Relaxed structures: Pm-3m CsCl(110) on P3121 BaZnO2(01-12)

3 cells of CsCl(110) on 1 of BaZnO2(01-12), with [1-10] along [2-1-10]; the film is strained by +1.3% and −0.9% in the plane and −0.2% along its normal. The learned potential PET-MAD placed the film on the substrate, for up to three pairs of terminations. DFT then relaxed up to 6 Å on each side of the interface, with the rest of the substrate held and the rest of the film rigid, and the same atoms of each slab alone.

The interface (21 Ba, 21 Cl, 21 Cs, 42 O and 21 Zn atoms), relaxed in r2SCAN+rVV10:
126
Lattice="5.8628 0 0 0 12.1664 0 0 0 51.2" pbc="T T F"
O 5.494 4.646 6.524
O 2.184 8.601 6.845
Ba 0.951 2.705 7.312
Ba 0.938 6.504 7.423
O 4.271 2.102 7.613
Zn 3.776 8.876 7.604
Zn 4.161 4.153 7.69
Ba 0.9 10.531 7.654
Zn 3.622 0.426 7.838
O 4.136 10.837 7.807
O 2.493 4.559 8.51
O 5.131 8.227 8.691
O 1.939 0.644 8.894
O 5.36 4.191 9.53
Zn 1.229 4.691 10.087
O 1.283 10.137 10.225
Ba 3.809 2.365 10.33
Ba 3.975 6.27 10.318
Zn 0.51 8.388 10.294
O 1.332 6.688 10.43
Ba 3.903 10.457 10.451
Zn 1.193 12.135 10.524
O 5.353 0.359 11.293
O 2.119 3.97 11.629
O 5.044 8.648 11.827
O 2.423 0.03 12.161
Zn 4.147 0.458 12.884
O 4.259 5.894 12.977
Ba 1.014 2.089 13.146
Zn 3.432 4.169 13.111
Ba 1.014 6.25 13.076
Ba 0.904 10.252 13.111
O 4.259 2.444 13.244
Zn 4.147 7.881 13.338
O 2.423 8.308 14.06
O 5.044 11.857 14.394
O 2.112 4.41 14.623
O 5.354 7.959 14.958
Zn 1.215 8.387 15.68
O 1.328 1.656 15.774
Ba 3.945 2.012 15.872
Ba 3.836 6.015 15.907
Ba 3.945 10.017 15.942
Zn 0.501 12.098 15.907
O 1.328 10.373 16.041
Zn 1.215 3.643 16.134
O 5.354 4.071 16.857
O 2.112 7.619 17.191
O 5.044 0.172 17.42
O 2.423 3.721 17.754
Zn 4.147 4.149 18.477
O 4.259 9.585 18.57
Ba 0.904 1.777 18.704
Ba 1.014 5.78 18.738
Zn 3.432 7.86 18.704
Ba 1.014 9.941 18.669
O 4.259 6.135 18.837
Zn 4.147 11.572 18.931
O 2.423 11.999 19.653
O 5.044 3.382 19.988
O 2.075 8.075 20.15
O 5.351 11.656 20.555
O 1.34 5.373 21.332
Zn 1.197 12.095 21.305
Ba 3.948 1.548 21.406
Ba 3.722 9.681 21.448
Zn 0.582 3.644 21.486
Ba 3.951 5.72 21.504
O 1.352 1.901 21.593
Zn 1.127 7.351 21.66
O 5.262 7.85 22.303
O 1.995 11.395 22.922
O 5.321 3.795 23.125
O 2.304 7.617 23.206
Zn 4.025 7.851 24.001
Zn 3.634 11.602 24.041
O 4.151 1.202 24.116
Zn 3.932 3.254 24.16
Ba 0.99 1.611 24.287
O 4.183 9.877 24.317
Ba 0.913 9.441 24.365
Ba 0.951 5.651 24.502
O 2.4 3.58 24.979
O 4.772 6.802 25.291
Cl 0.985 11.559 26.748
Cs 3.667 1.381 27.326
Cs 3.685 5.275 27.332
Cl 1.279 7.619 27.269
Cs 4.156 9.229 27.275
Cl 0.542 3.257 27.375
Cl 3.854 11.412 30.124
Cs 0.848 1.285 30.201
Cs 0.881 5.349 30.153
Cs 0.991 9.392 30.2
Cl 3.756 3.265 30.274
Cl 3.895 7.363 30.251
Cs 3.837 1.271 33.074
Cl 0.906 3.299 33.074
Cs 3.837 5.327 33.074
Cl 0.906 7.354 33.074
Cs 3.837 9.382 33.074
Cl 0.906 11.41 33.074
Cs 0.906 1.271 35.963
Cl 3.837 3.299 35.963
Cs 0.906 5.327 35.963
Cl 3.837 7.354 35.963
Cs 0.906 9.382 35.963
Cl 3.837 11.41 35.963
Cs 3.837 1.271 38.851
Cl 0.906 3.299 38.851
Cs 3.837 5.327 38.851
Cl 0.906 7.354 38.851
Cs 3.837 9.382 38.851
Cl 0.906 11.41 38.851
Cs 0.914 1.277 41.756
Cl 3.836 3.298 41.778
Cs 0.914 5.332 41.756
Cl 3.836 7.353 41.778
Cs 0.914 9.388 41.756
Cl 3.836 11.409 41.778
Cs 3.834 1.272 44.637
Cl 0.896 3.299 44.615
Cs 3.834 5.328 44.637
Cl 0.896 7.355 44.615
Cs 3.834 9.383 44.637
Cl 0.896 11.41 44.615

The strained slab of Pm-3m CsCl(110) alone (21 Cl and 21 Cs atoms), relaxed in r2SCAN+rVV10:
42
Lattice="5.8628 0 0 0 12.1664 0 0 0 30.72" pbc="T T F"
Cs 3.836 1.257 6.68
Cl 0.896 3.288 6.703
Cs 3.831 5.32 6.687
Cl 0.89 7.34 6.706
Cs 3.831 9.373 6.681
Cl 0.894 11.396 6.699
Cl 3.827 3.282 9.544
Cl 3.826 7.342 9.547
Cl 3.831 11.399 9.54
Cs 0.905 1.259 9.559
Cs 0.906 5.31 9.557
Cs 0.895 9.37 9.565
Cs 3.84 1.26 12.478
Cl 0.909 3.287 12.478
Cs 3.84 5.315 12.478
Cl 0.909 7.343 12.478
Cs 3.84 9.371 12.478
Cl 0.909 11.398 12.478
Cs 0.909 1.26 15.366
Cl 3.84 3.287 15.366
Cs 0.909 5.315 15.366
Cl 3.84 7.343 15.366
Cs 0.909 9.371 15.366
Cl 3.84 11.398 15.366
Cs 3.84 1.26 18.254
Cl 0.909 3.287 18.254
Cs 3.84 5.315 18.254
Cl 0.909 7.343 18.254
Cs 3.84 9.371 18.254
Cl 0.909 11.398 18.254
Cs 0.917 1.265 21.16
Cl 3.84 3.286 21.181
Cs 0.917 5.32 21.16
Cl 3.84 7.342 21.181
Cs 0.917 9.376 21.16
Cl 3.84 11.397 21.181
Cs 3.837 1.261 24.04
Cl 0.9 3.288 24.018
Cs 3.837 5.316 24.04
Cl 0.9 7.343 24.018
Cs 3.837 9.372 24.04
Cl 0.9 11.399 24.018
